Relaxed point defects in Ga2Ti2O7 (P21/c)

Each is one defect in a periodic cell, named by the atoms that it adds and removes. Nearby atoms may have rearranged, and its site needn't be the most stable one. Unless it was free, the lattice is the bulk crystal's, which may come from another functional.

Ni in place of one Ti atom (Ga16NiO56Ti15, charge -2, atomic moments summing to 2 μB), loosely relaxed in r2SCAN:
88
Lattice="-1.7323 0 10.7679 9.5487 0 5.4843 -0.8662 9.8133 5.384" pbc="T T T"
O 0.252 2.045 1.874
Ga 1.252 1.73 3.533
O -0.09 2.796 4.442
O 5.022 2.7 4.569
O 2.113 2.015 5.316
O -0.813 9.724 5.391
O 4.324 0.011 5.608
O 1.168 7.595 5.748
Ga 0.727 3.051 6.201
Ga 6.013 3.06 6.23
O 0.761 4.881 6.169
Ti 8.568 1.068 6.359
Ti 3.289 1.156 6.504
Ti -0.19 6.101 7.037
Ti 5.071 6.135 6.971
O 4.583 2.279 7.324
O -0.691 2.365 7.332
O 2.279 9.793 7.442
Ga 2.226 7.939 7.476
O 1.768 2.719 7.932
O 7.034 2.703 7.908
O 4.12 4.955 7.893
O -1.231 4.982 7.976
O 6.09 7.029 8.27
O 0.835 6.884 8.403
Ti 8.452 3.778 8.691
Ti 3.162 3.714 8.796
O 0.097 0.135 8.855
O 5.204 9.767 8.924
O 5.362 0.005 9.03
Ga 5.69 1.817 8.962
Ga 0.349 1.947 9.029
O 0.067 9.735 9.024
O 3.1 7.611 9.125
O 7.57 4.978 9.644
O 4.246 2.702 9.905
O 2.43 4.82 9.891
O -1.1 2.872 9.991
Ga 7.016 6.694 9.998
Ti 4.338 8.621 9.968
Ti -0.925 8.701 10.051
Ga 1.504 6.381 10.25
O 6.505 2.139 10.715
O 3.269 0.093 10.845
O 1.162 2.168 10.756
O 8.618 0.201 11.031
O 5.544 7.545 10.991
O 0.298 7.739 11.13
O 0.316 5.136 11.293
Ga 5.049 3.067 11.618
O 5.142 4.891 11.556
Ga -0.267 3.415 11.725
O 2.659 7.031 11.732
O 7.922 7.024 11.694
Ti 2.276 1.201 11.869
Ti 7.543 1.267 11.986
Ni -0.912 6.279 12.211
Ti 4.13 6.076 12.444
O 3.67 2.225 12.673
Ga 6.611 7.939 12.727
O 6.682 9.761 12.664
O 6.571 0.031 12.805
O -1.7 4.58 12.823
Ga 1.342 7.991 12.819
O 1.579 9.809 12.904
O 6.099 2.683 13.328
O 0.865 2.782 13.362
O 3.196 4.895 13.424
O 5.202 7.015 13.659
O -0.126 7.279 13.871
Ga 4.681 1.756 14.319
Ti 7.302 3.796 14.348
Ti 2.136 3.784 14.359
O 2.35 7.604 14.444
O 7.484 7.707 14.449
Ti -1.5 8.606 15.133
O 6.383 4.938 15.299
O 1.258 4.93 15.362
Ti 3.471 8.733 15.373
Ga 0.877 6.734 15.454
Ga 6.106 6.752 15.457
O 5.635 2.055 16.015
O 4.598 7.604 16.408
O 4.28 4.89 16.859
O 7.066 7.285 17.035
O 1.869 7.167 17.087
Ga 5.765 8.017 18.142
O 6.643 7.712 19.825

Ni in place of one Ti atom (Ga16NiO56Ti15, atomic moments summing to 1.9 μB), loosely relaxed in r2SCAN:
88
Lattice="-1.7323 0 10.7679 9.5487 0 5.4843 -0.8662 9.8133 5.384" pbc="T T T"
O 0.2 2.206 1.914
Ga 1.226 1.755 3.571
O -0.116 2.844 4.445
O 5.019 2.747 4.578
O 2.095 2.051 5.315
O 4.305 0.06 5.586
O 9.48 0.051 5.608
O 1.255 7.6 5.601
Ga 0.708 3.066 6.204
O 0.785 4.894 6.165
Ga 5.938 3.069 6.278
Ti 3.229 1.168 6.503
Ti 8.416 1.164 6.524
Ti -0.181 6.093 7.031
Ti 5.025 6.089 7.082
O -0.689 2.295 7.295
Ga 2.305 7.953 7.312
O 4.543 2.269 7.352
O 2.262 9.78 7.412
O 1.759 2.676 7.933
O 7.011 2.712 7.952
O -1.235 4.979 7.961
O 4.006 4.961 8.023
O 0.918 6.978 8.257
O 6.137 7.004 8.271
Ti 8.376 3.853 8.758
O 0.069 0.021 8.939
Ga 0.336 1.839 8.946
Ti 3.015 3.741 8.902
O 5.252 0.01 9.011
Ga 5.599 1.828 8.979
O 3.196 7.64 9.02
O 5.246 9.801 8.973
O 0.078 9.749 9.077
O 7.467 4.931 9.814
O -1.038 2.825 9.936
O 2.101 4.856 9.922
O 4.147 2.736 9.952
Ga 1.8 6.665 9.991
Ga 7.028 6.701 10.015
Ti 4.375 8.675 10.006
Ti -0.904 8.656 10.057
O 1.206 2.067 10.706
O 6.41 2.076 10.744
O 3.387 0.043 10.973
O 8.556 0.122 10.99
O 0.298 7.46 11.037
O 5.601 7.594 11.007
O 5.13 4.898 11.522
O 0.155 4.913 11.612
O 2.79 7.137 11.623
Ga -0.158 3.072 11.665
Ga 5.032 3.07 11.654
O 8.015 7.127 11.678
Ti 2.33 1.168 11.893
Ti 7.517 1.211 11.965
Ni -0.907 6.162 12.177
Ti 4.166 6.085 12.43
O 3.646 2.268 12.726
Ga 1.419 7.934 12.72
Ga 6.641 7.957 12.723
O 1.418 9.759 12.737
O 6.61 9.784 12.805
O -1.987 4.957 12.954
O 0.899 2.655 13.34
O 6.09 2.695 13.362
O 3.147 4.947 13.362
O 0.008 7.011 13.618
O 5.26 6.979 13.652
Ti 2.15 3.756 14.291
Ga 4.678 1.799 14.361
Ti 7.329 3.78 14.354
O 2.331 7.647 14.413
O 7.532 7.678 14.443
O 1.245 4.874 15.299
Ti -1.676 8.685 15.328
O 6.438 4.905 15.367
Ga 0.915 6.678 15.359
Ga 6.156 6.712 15.416
Ti 3.51 8.686 15.41
O 5.579 2.075 16.089
O 4.782 7.629 16.405
O 4.224 4.898 16.931
O 1.947 7.13 17.012
O 7.242 7.226 17.05
Ga 5.829 7.96 18.134
O 5.76 9.792 18.242
O 6.681 7.679 19.842

Ni in place of one Ti atom (Ga16NiO56Ti15, charge +2, atomic moments summing to 1.9 μB), loosely relaxed in r2SCAN:
88
Lattice="-1.7323 0 10.7679 9.5487 0 5.4843 -0.8662 9.8133 5.384" pbc="T T T"
O 3.074 0.051 1.866
O 0.193 2.077 1.969
Ga 1.289 1.726 3.616
O -0.071 2.862 4.425
O 4.349 0.029 5.395
O 2.141 2.096 5.352
O 1.338 7.661 5.47
Ga 0.733 3.084 6.203
Ga 5.976 3.126 6.284
O 0.601 4.904 6.31
O 3.626 7.022 6.336
Ti 3.376 1.144 6.407
Ti 8.417 1.131 6.483
O 5.533 4.868 6.647
O -0.649 2.207 7.226
Ga 2.222 8.03 7.2
O 4.666 2.166 7.311
Ti -0.347 6.017 7.264
Ti 4.629 6.043 7.564
O 7.107 2.683 7.921
O 1.681 2.784 8.015
O 0.913 7.059 8.238
O 6.014 7.087 8.343
Ti 8.54 3.773 8.601
O 3.424 5.038 8.61
O 0.149 0.035 8.938
Ga 0.229 1.855 8.932
O 3.274 7.698 8.89
O 5.325 0 9.012
Ga 5.618 1.825 8.955
O 0.231 9.713 9.124
Ti 2.628 3.603 9.348
O 7.667 4.997 9.478
Ga 1.856 6.917 9.912
Ti 4.531 8.681 9.884
O 4.044 2.649 9.963
O -1.092 2.758 10.039
Ga 7.082 6.681 9.979
Ti -0.897 8.667 9.987
O 1.461 5.044 10.255
O 1.333 2.316 10.622
O 8.46 0.126 10.747
O 6.386 2.139 10.707
O 0.327 7.552 11.035
O 5.642 7.578 10.983
O 8.617 9.799 10.972
O 0.562 4.897 11.377
O 5.056 4.89 11.433
O 2.828 7.179 11.568
Ga -0.242 3.121 11.742
Ga 5.033 3.069 11.654
O 7.995 6.985 11.688
Ti 2.384 1.196 11.776
Ti 7.544 1.199 11.86
Ni -0.702 6.198 12.02
Ti 4.164 6.091 12.402
O -1.469 4.611 12.625
O 3.616 2.276 12.716
Ga 6.636 7.926 12.679
Ga 1.529 7.988 12.75
O 6.599 9.749 12.737
O 1.579 9.8 12.739
O 0.861 2.705 13.327
O 3.082 4.98 13.307
O 6.049 2.756 13.368
O 0.133 6.91 13.503
O 5.285 6.941 13.633
O 8.18 4.9 13.739
O 4.553 0.037 14.316
Ti 2.123 3.79 14.282
Ga 4.648 1.855 14.361
O 2.382 7.635 14.444
O 7.615 7.589 14.367
Ti 7.121 3.725 14.598
O 1.168 4.857 15.294
Ti -1.653 8.688 15.264
O 3.313 2.832 15.351
Ga 0.996 6.669 15.371
Ga 6.202 6.694 15.377
Ti 3.612 8.68 15.412
O 6.152 4.869 15.546
O 5.647 2.185 16.052
O 4.928 7.684 16.377
O 2.593 9.798 16.39
O 7.318 7.112 17.036
Ga 5.784 7.929 18.109
O 5.879 9.774 18.185
O 6.696 7.661 19.776

Ni in place of one Ti atom (Ga16NiO56Ti15, charge -4), loosely relaxed in r2SCAN:
88
Lattice="-1.7323 0 10.7679 9.5487 0 5.4843 -0.8662 9.8133 5.384" pbc="T T T"
O 0.439 1.898 1.893
Ga 1.31 1.541 3.625
O -0.011 2.805 4.37
O 2.016 1.877 5.489
O 1.088 7.426 5.657
Ga 0.68 2.989 6.21
Ga 6.036 3.059 6.172
O 0.718 4.809 6.184
Ti 8.598 1.094 6.383
Ti 3.342 1.104 6.521
Ti -0.213 6.074 6.987
Ti 4.998 6.135 7.021
O 1.978 9.622 7.13
O 4.632 2.251 7.277
Ga 2.185 7.858 7.306
O -0.71 2.324 7.351
O 7.081 2.699 7.878
O 1.715 2.784 8.04
O 3.894 5.065 7.999
O 6.007 7.135 8.24
O 0.889 6.846 8.281
Ti 8.508 3.854 8.66
O 0.163 0.145 8.94
Ga 5.653 1.896 8.923
Ti 2.943 3.881 8.959
O 3.113 7.712 9.03
O 5.265 0.087 9.086
Ga 0.324 1.961 9.076
O 0.04 9.586 9.189
O 7.491 5.003 9.601
O 4.18 2.852 9.848
Ga 7.03 6.74 9.917
Ti 4.432 8.709 9.866
O -1.018 3.026 9.986
O 2.002 4.93 10.032
Ga 1.776 6.762 10.057
Ti -1.023 8.559 10.194
O 6.442 2.223 10.684
O 1.144 2.175 10.845
O 8.671 9.729 10.82
O 5.64 7.697 10.903
O 3.495 9.808 10.925
O 3.296 0.127 11.045
O 8.571 0.257 10.999
O 0.392 7.603 11.057
O 5.104 4.988 11.458
Ga 5.001 3.158 11.577
O 7.948 7.035 11.616
O 2.748 7.088 11.729
Ga -0.318 3.323 11.773
Ti 7.495 1.308 11.93
Ti 2.12 1.209 12.071
O -1.868 4.386 12.408
Ti 4.157 6.114 12.503
O 3.633 2.371 12.623
O 6.518 0.083 12.747
O 0.831 4.421 12.715
Ga 6.687 7.986 12.66
O 6.692 9.803 12.692
Ga 1.308 7.916 12.785
O 1.646 9.738 12.906
Ni -1.026 5.774 13.218
O 6.085 2.775 13.293
O 8.217 4.986 13.402
O 3.443 4.981 13.605
O 5.265 7.153 13.608
O 1.252 2.05 13.701
O -0.171 7.318 13.878
Ti 2.02 3.835 14.08
O 4.284 0.103 14.195
Ga 4.625 1.923 14.276
Ti 7.235 3.852 14.374
O 2.291 7.609 14.444
O 7.591 7.656 14.353
Ti -1.512 8.579 15.107
O 6.262 5.01 15.246
O 3.352 2.814 15.308
O 1.329 4.826 15.412
Ga 0.848 6.595 15.384
Ga 6.078 6.841 15.372
Ti 3.36 8.801 15.421
O 5.737 2.1 15.98
O 4.529 7.617 16.384
O 7.062 7.483 16.859
O 1.841 7.13 17.016
O 4.275 4.896 17.067
Ga 5.734 8.066 18.024
O 6.585 7.793 19.727

Ni in place of one Ti atom (Ga16NiO56Ti15, charge -3, atomic moments summing to 1 μB), loosely relaxed in r2SCAN:
88
Lattice="-1.7323 0 10.7679 9.5487 0 5.4843 -0.8662 9.8133 5.384" pbc="T T T"
O 0.363 1.874 1.897
Ga 1.291 1.536 3.619
O -0.043 2.782 4.361
O 2.013 1.916 5.462
O 4.393 0.035 5.567
O 1.15 7.473 5.644
O 0.693 4.813 6.143
Ga 0.663 2.994 6.205
Ga 5.961 3.068 6.176
Ti 8.527 1.083 6.373
Ti 3.322 1.129 6.506
Ti -0.193 6.061 7.007
Ti 5.021 6.147 7.059
O 1.986 9.652 7.15
O -0.721 2.308 7.34
O 4.576 2.29 7.298
Ga 2.226 7.888 7.311
O 7.028 2.658 7.895
O 1.683 2.812 8.043
O 3.889 5.094 8.012
O 0.943 6.843 8.263
O 6.08 7.122 8.251
Ti 8.443 3.753 8.627
Ga 5.598 1.892 8.947
O 0.168 0.136 8.972
Ti 2.933 3.892 8.959
O 3.15 7.735 9.027
O 5.264 0.082 9.078
Ga 0.301 1.963 9.067
O 0.063 9.578 9.192
O 7.552 4.989 9.553
O 4.157 2.862 9.867
Ga 7.076 6.723 9.917
Ti 4.448 8.725 9.902
O -1.09 2.968 9.992
Ga 1.811 6.773 10.045
O 2.026 4.939 10.061
Ti -0.993 8.545 10.192
O 6.414 2.19 10.705
O 1.109 2.206 10.844
O 8.6 9.715 10.791
O 5.684 7.685 10.896
O 3.292 0.161 11.032
O 8.553 0.22 10.982
O 0.433 7.603 11.047
O 5.133 4.975 11.485
Ga 4.992 3.146 11.595
O 7.989 7.027 11.613
O 2.812 7.142 11.701
Ga -0.371 3.27 11.772
Ti 7.494 1.272 11.932
Ti 2.118 1.23 12.046
O -1.967 4.363 12.42
Ti 4.168 6.114 12.494
O 3.613 2.367 12.627
Ga 6.701 7.958 12.66
O 6.675 9.779 12.698
O 6.578 0.041 12.806
O 0.642 4.472 12.761
Ga 1.367 7.94 12.766
O 1.608 9.77 12.876
Ni -0.911 5.761 13.064
O 6.061 2.755 13.313
O 8.261 4.978 13.442
O 3.323 4.991 13.531
O 5.288 7.112 13.61
O 1.193 2.117 13.656
O -0.054 7.273 13.845
Ti 1.948 3.878 14.109
O 4.293 0.105 14.212
Ga 4.573 1.935 14.289
Ti 7.224 3.841 14.359
O 7.606 7.644 14.356
O 2.374 7.654 14.438
O 6.245 4.985 15.24
Ti -1.522 8.604 15.16
O 3.275 2.856 15.292
O 1.287 4.891 15.409
Ga 0.934 6.694 15.385
Ga 6.115 6.82 15.384
Ti 3.403 8.812 15.462
O 5.63 2.082 16.008
O 4.601 7.631 16.394
O 7.134 7.405 16.885
O 1.909 7.186 17.019
O 4.26 4.898 17.072
Ga 5.805 8.03 18.027
O 6.716 7.685 19.707

Ni in place of one Ti atom (Ga16NiO56Ti15, charge -1, atomic moments summing to 2.9 μB), loosely relaxed in r2SCAN:
88
Lattice="-1.7323 0 10.7679 9.5487 0 5.4843 -0.8662 9.8133 5.384" pbc="T T T"
O 0.191 2.1 1.904
Ga 1.227 1.762 3.554
O -0.144 2.778 4.477
O 4.978 2.707 4.585
O 2.085 2.018 5.324
O 4.338 0.021 5.617
O 1.239 7.612 5.638
O 0.751 4.869 6.144
Ga 0.705 3.04 6.229
Ga 5.951 3.072 6.253
Ti 8.433 1.129 6.471
Ti 3.279 1.166 6.493
Ti -0.195 6.072 7.028
Ti 5.061 6.12 7.019
O -0.705 2.308 7.346
O 4.549 2.292 7.352
Ga 2.276 7.96 7.39
O 2.261 9.803 7.405
O 2.401 0.009 7.479
O 7.019 2.672 7.925
O -1.26 4.963 7.939
O 4.062 4.97 7.936
O 1.732 2.733 7.96
O 0.883 6.926 8.299
O 6.13 7.02 8.266
Ti 8.423 3.757 8.72
Ti 3.096 3.741 8.847
O 5.222 9.767 8.946
O 5.313 0.002 9.035
O 0.113 0.088 8.972
Ga 5.633 1.816 8.982
Ga 0.326 1.925 9.043
O 0.055 9.766 8.961
O 3.129 7.638 9.08
O 7.55 4.958 9.664
O 4.198 2.73 9.933
O 2.316 4.86 9.922
O -1.112 2.878 9.991
Ga 7.047 6.699 9.983
Ti 4.365 8.632 9.994
Ti -0.876 8.698 9.999
Ga 1.664 6.572 10.108
O 6.456 2.089 10.735
O 1.141 2.199 10.774
O 3.321 0.117 10.894
O 8.578 9.805 10.908
O 8.621 0.137 11.019
O 5.593 7.546 10.984
O 0.402 7.753 11.024
O 0.194 5.165 11.292
Ga 5.036 3.047 11.648
O 5.168 4.869 11.562
Ga -0.3 3.378 11.736
O 2.766 7.085 11.681
O 7.993 7.084 11.658
Ti 2.276 1.219 11.862
Ti 7.545 1.213 11.967
Ni -0.9 6.229 12.276
Ti 4.169 6.061 12.443
O 3.626 2.259 12.713
Ga 6.64 7.929 12.715
Ga 1.435 7.998 12.741
O 6.612 9.753 12.746
O -1.703 4.604 12.888
O 6.073 2.641 13.349
O 0.82 2.812 13.367
O 3.174 4.927 13.41
O 5.245 6.993 13.648
O 0.035 7.073 13.665
Ga 4.644 1.766 14.35
Ti 2.13 3.793 14.345
Ti 7.289 3.768 14.333
O 2.36 7.661 14.432
O 7.53 7.67 14.432
O 6.364 4.901 15.291
Ti -1.631 8.684 15.283
O 1.288 4.93 15.385
Ga 0.93 6.736 15.39
Ga 6.15 6.72 15.417
Ti 3.493 8.727 15.423
O 5.568 2.068 16.058
O 4.717 7.612 16.403
O 4.266 4.894 16.899
O 1.939 7.196 17.047
O 7.17 7.163 17.033
Ga 5.827 7.954 18.11
O 5.761 9.781 18.203
O 6.716 7.669 19.802

Ni in place of one Ti atom (Ga16NiO56Ti15, charge +1, atomic moments summing to 2.9 μB), loosely relaxed in r2SCAN:
88
Lattice="-1.7323 0 10.7679 9.5487 0 5.4843 -0.8662 9.8133 5.384" pbc="T T T"
O 3.093 0.043 1.889
O 0.207 1.966 1.959
Ga 1.281 1.699 3.611
O -0.077 2.817 4.44
O 5.029 2.81 4.597
O 4.371 0.003 5.407
O 2.138 2.08 5.359
O 1.339 7.675 5.479
Ga 0.729 3.066 6.21
Ga 5.985 3.121 6.289
O 0.597 4.89 6.289
O 3.63 7.029 6.324
Ti 3.396 1.141 6.399
Ti 8.444 1.097 6.439
O 5.548 4.87 6.621
O -0.66 2.212 7.241
Ga 2.225 8.023 7.204
O 4.654 2.181 7.31
Ti -0.339 6.005 7.257
O 2.498 0.013 7.4
Ti 4.642 6.046 7.54
O 7.082 2.669 7.924
O 1.662 2.812 8.032
O 0.927 7.034 8.226
O 6.018 7.089 8.326
Ti 8.52 3.734 8.625
O 3.446 5.024 8.578
O 0.164 0.057 8.921
O 3.274 7.685 8.898
O 5.342 0.012 9.012
Ga 5.596 1.839 8.962
Ga 0.221 1.876 8.957
O 0.224 9.697 9.102
Ti 2.614 3.637 9.358
O 7.643 4.97 9.498
Ga 1.841 6.937 9.936
Ti 4.544 8.664 9.877
O 4.033 2.667 9.968
Ga 7.096 6.669 9.96
Ti -0.876 8.657 10.003
O -1.117 2.759 10.059
O 1.437 5.053 10.253
O 1.315 2.32 10.633
O 6.376 2.146 10.713
O 8.488 0.148 10.754
O 8.6 9.753 10.894
O 3.427 0.002 10.972
O 5.666 7.571 10.965
O 0.42 7.664 11.019
O 0.529 4.919 11.391
O 5.044 4.894 11.44
O 2.856 7.162 11.588
Ga 5.022 3.074 11.659
O 8.006 6.963 11.676
Ti 2.365 1.204 11.777
Ga -0.293 3.158 11.781
Ti 7.551 1.201 11.851
Ni -0.767 6.194 12.167
Ti 4.162 6.087 12.432
O 3.611 2.268 12.717
O -1.521 4.517 12.692
Ga 6.66 7.914 12.668
Ga 1.513 8.008 12.724
O 6.607 9.735 12.696
O 0.851 2.704 13.34
O 3.102 4.955 13.341
O 6.033 2.77 13.375
O 5.307 6.947 13.63
O 0.113 7.016 13.557
O 8.189 4.882 13.728
O 4.549 0.038 14.311
Ti 2.11 3.784 14.3
O 7.641 7.592 14.349
Ga 4.642 1.856 14.364
O 2.412 7.629 14.419
Ti 7.114 3.734 14.603
Ti -1.624 8.668 15.209
O 1.165 4.873 15.294
Ga 0.994 6.695 15.341
Ga 6.224 6.729 15.388
Ti 3.601 8.693 15.397
O 6.167 4.896 15.543
O 5.651 2.195 16.047
O 4.888 7.687 16.36
O 7.309 7.191 16.999
Ga 5.803 7.931 18.072
O 5.879 9.779 18.177
O 6.71 7.631 19.745

Co in place of one Ga atom (CoGa15O56Ti16, atomic moments summing to 3.9 μB), relaxed in r2SCAN:
88
Lattice="-1.7323 0 10.7679 9.5487 0 5.4843 -0.8662 9.8133 5.384" pbc="T T T"
O 0.03 0.001 0.027
O 0.172 2.248 1.861
O -0.43 4.908 2.727
O 1.064 0.052 3.471
Co 1.157 1.806 3.543
O -0.234 2.694 4.583
O 4.974 2.68 4.612
O 2.829 4.915 4.658
O 2.159 2.189 5.276
O 1.365 7.685 5.534
Ga 0.749 3.085 6.238
O 0.609 4.915 6.202
Ti 3.338 1.161 6.326
Ga 5.95 3.072 6.28
Ti 8.537 1.162 6.412
Ti -0.294 6.063 7.176
Ti 4.923 6.054 7.204
O 2.428 0.01 7.305
O -0.662 2.206 7.253
O 4.554 2.194 7.297
Ga 2.318 7.981 7.255
O 2.436 9.808 7.317
O 1.689 2.774 7.969
O 6.901 2.768 8.011
O -1.299 4.905 8.107
O 3.896 4.897 8.115
O 0.903 7.085 8.239
O 6.129 7.032 8.285
O 0.193 0.004 8.865
Ga 0.302 1.831 8.933
O 3.289 7.587 8.926
Ga 5.513 1.825 8.974
Ti 8.097 3.735 9.111
Ti 2.882 3.75 9.052
Ti -0.712 8.642 9.827
Ti 4.507 8.653 9.872
O -1.103 2.689 9.951
O 4.119 2.702 9.993
O 1.969 4.913 10.007
Ga 1.885 6.74 9.95
Ga 7.084 6.724 10.015
O 7.183 4.894 10.078
O 1.262 2.147 10.654
O 6.478 2.134 10.701
O -1.71 9.791 10.755
O 3.476 9.796 10.789
O 0.499 7.714 10.903
O 5.701 7.689 10.969
Ga -0.134 3.086 11.627
O -0.267 4.918 11.555
O 4.938 4.908 11.642
O 2.831 7.097 11.636
Ti 2.465 1.15 11.72
Ga 5.084 3.079 11.668
O 8.036 7.101 11.701
Ti 7.683 1.153 11.776
Ti 4.022 6.044 12.626
Ti -1.158 6.055 12.557
Ga 1.444 7.996 12.646
O 3.688 2.187 12.674
Ga 6.627 7.983 12.7
O 6.781 9.808 12.774
O 0.81 2.798 13.335
O 6.037 2.768 13.392
O 3.009 4.878 13.532
O 0.062 7.051 13.606
O 5.251 7.04 13.679
O 2.426 7.592 14.31
O 4.55 9.809 14.304
Ga 4.642 1.824 14.356
O 7.615 7.596 14.385
Ti 1.979 3.73 14.468
Ti 7.223 3.742 14.493
Ti -1.574 8.667 15.229
Ga 1.015 6.739 15.333
Ti 3.639 8.651 15.266
Ga 6.208 6.724 15.403
O 6.31 4.897 15.459
O 5.604 2.13 16.081
O 2.602 9.807 16.165
O 4.831 7.68 16.365
O 4.092 4.901 16.998
O 1.99 7.117 17.008
O 7.181 7.104 17.077
Ga 5.782 7.982 18.092
O 5.918 9.81 18.131
O 3.686 9.807 19.674
O 6.749 7.609 19.771

Co in place of one Ga atom (CoGa15O56Ti16, charge +2, atomic moments summing to 3.8 μB), loosely relaxed in r2SCAN:
88
Lattice="-1.7323 0 10.7679 9.5487 0 5.4843 -0.8662 9.8133 5.384" pbc="T T T"
O 0.275 2.217 1.943
O 1.181 0.17 3.465
Co 1.184 1.905 3.531
O -0.251 2.607 4.598
O 4.999 2.675 4.611
O 2.832 4.921 4.596
O 2.135 2.229 5.152
O 1.37 7.698 5.53
Ti 3.382 1.14 6.215
Ga 0.75 3.111 6.249
O 0.551 4.935 6.199
Ga 5.981 3.084 6.273
O 5.769 4.907 6.324
Ti 8.616 1.154 6.386
O 2.484 0.024 7.225
O 4.572 2.137 7.233
O -0.655 2.181 7.229
Ti -0.338 6.063 7.227
Ga 2.299 7.998 7.242
Ti 4.846 6.035 7.306
O 7.742 0.004 7.378
O 1.685 2.791 7.934
O 6.883 2.767 8.014
O 3.831 4.842 8.208
O -1.289 4.869 8.175
O 6.058 7.109 8.343
O 0.83 7.191 8.259
O 8.981 4.844 8.394
O 0.264 0.023 8.856
Ga 0.295 1.845 8.915
Ga 5.458 1.811 8.938
O 3.284 7.543 8.891
Ti 2.797 3.722 9.141
Ti 7.944 3.636 9.255
Ti -0.626 8.622 9.72
Ti 4.555 8.628 9.784
Ga 1.881 6.746 9.948
O -1.095 2.667 10.012
O 4.117 2.66 10.017
O 1.83 4.922 10.024
Ga 7.067 6.796 10.045
O 7.031 4.949 10.097
O 1.341 2.227 10.606
O 6.569 2.236 10.644
O -1.628 9.725 10.685
O 3.484 9.775 10.663
O 0.495 7.736 10.893
O 5.669 7.718 11.01
Ti 2.545 1.132 11.631
Ga -0.056 3.119 11.599
O 4.932 4.914 11.645
O 2.802 7.093 11.636
Ti 7.766 1.128 11.675
Ga 5.125 3.068 11.668
O 7.99 7.071 11.737
O -0.386 4.916 11.759
O 1.632 0.009 12.628
Ti 4.004 6.106 12.632
Ga 1.393 8.013 12.641
O 6.837 0.016 12.655
O 3.716 2.158 12.653
Ti -1.293 6.065 12.739
Ga 6.604 7.998 12.734
O 0.83 2.769 13.33
O 6.031 2.803 13.399
O 3.039 4.845 13.483
O -0.009 7.123 13.65
O 5.206 7.091 13.713
Ga 4.667 1.819 14.345
O 2.434 7.545 14.26
O 4.646 9.804 14.29
O 7.615 7.562 14.399
Ti 2.009 3.722 14.46
Ti 7.195 3.732 14.55
Ti 3.701 8.61 15.189
Ti -1.516 8.657 15.175
Ga 1.031 6.754 15.342
Ga 6.219 6.718 15.448
O 6.253 4.892 15.476
O 5.656 2.138 16.092
O -2.525 9.789 16.146
O 2.649 9.752 16.083
O 4.83 7.688 16.369
O 1.961 7.061 17.03
O 7.12 7.04 17.153
Ga 5.717 8.007 18.101
O 3.773 9.805 19.648
O 6.75 7.581 19.76

Co in place of one Ga atom (CoGa15O56Ti16, charge -2, atomic moments summing to 2 μB), loosely relaxed in r2SCAN:
88
Lattice="-1.7323 0 10.7679 9.5487 0 5.4843 -0.8662 9.8133 5.384" pbc="T T T"
O 0.456 2.121 1.743
O 3.527 0 2.121
Co 1.99 1.122 2.553
O -0.427 4.88 2.874
O 2.582 5.002 4.485
O 5.012 2.626 4.649
O -0.437 2.677 4.745
O -0.599 0.011 5.03
O 2.392 2.386 5.256
O 1.234 7.788 5.627
Ga 0.839 3.076 6.112
Ti 3.459 1.206 6.24
O 0.494 4.89 6.159
Ga 6.016 3.14 6.266
O 5.645 4.938 6.355
O 3.497 7.07 6.377
Ti 8.602 1.204 6.473
O 2.478 0.072 7.195
O -0.501 2.062 7.168
Ti -0.412 5.961 7.201
O 4.64 2.197 7.28
Ti 4.731 6.084 7.343
Ga 2.034 8.02 7.448
O 1.714 2.871 7.928
O 7.002 2.746 7.966
O 3.778 4.915 8.31
O 5.964 7.18 8.328
O 0.372 9.186 8.261
O 0.873 6.698 8.353
O 0.258 0.01 8.919
O 5.406 0.026 8.927
Ga 0.353 1.841 8.85
Ga 5.553 1.849 8.948
O 3.192 7.564 9.028
Ti 2.803 3.687 9.21
Ti 8.038 3.725 9.234
Ti -0.578 8.503 9.586
Ti 4.577 8.651 9.764
O -0.984 2.774 9.88
O 4.177 2.697 10
O 7.006 4.948 10.044
Ga 7.03 6.763 10.031
Ga 1.894 6.631 10.1
O 1.938 4.812 10.282
O 1.404 2.218 10.488
O 6.545 2.218 10.63
O 3.576 9.781 10.717
O 3.408 0.039 10.811
O 0.53 7.73 10.896
O 5.669 7.75 10.985
Ti 7.948 1.18 11.467
Ga 0.001 3.209 11.515
O -0.413 5.005 11.575
Ga 5.189 3.096 11.67
O 7.987 7.093 11.713
Ti 2.467 1.284 11.78
O 4.858 4.897 11.754
O 2.732 7.001 11.83
O 6.986 0.037 12.448
O 3.832 2.155 12.644
Ti -1.286 6.087 12.654
Ga 6.59 7.985 12.732
Ga 1.354 8.057 12.682
Ti 3.943 5.971 12.816
O 6.876 9.796 12.832
O 1.187 2.936 13.043
O 6.066 2.794 13.431
O 8.049 4.794 13.508
O -0.085 7.183 13.647
O 5.178 7.099 13.726
O 3.119 4.852 13.912
O 4.724 0.017 14.269
Ga 4.68 1.846 14.368
O 7.577 7.448 14.384
O 2.281 7.678 14.402
Ti 1.84 3.675 14.604
Ti 7.134 3.73 14.619
Ti -1.631 8.707 15.2
Ti 3.567 8.727 15.284
Ga 0.885 6.818 15.419
O 6.197 4.926 15.54
Ga 6.134 6.753 15.453
O 7.706 0.058 16.116
O 5.724 2.241 16.086
O 4.726 7.73 16.388
O 7.041 7.083 17.147
Ga 5.667 8.094 18.093
O 6.65 7.65 19.75
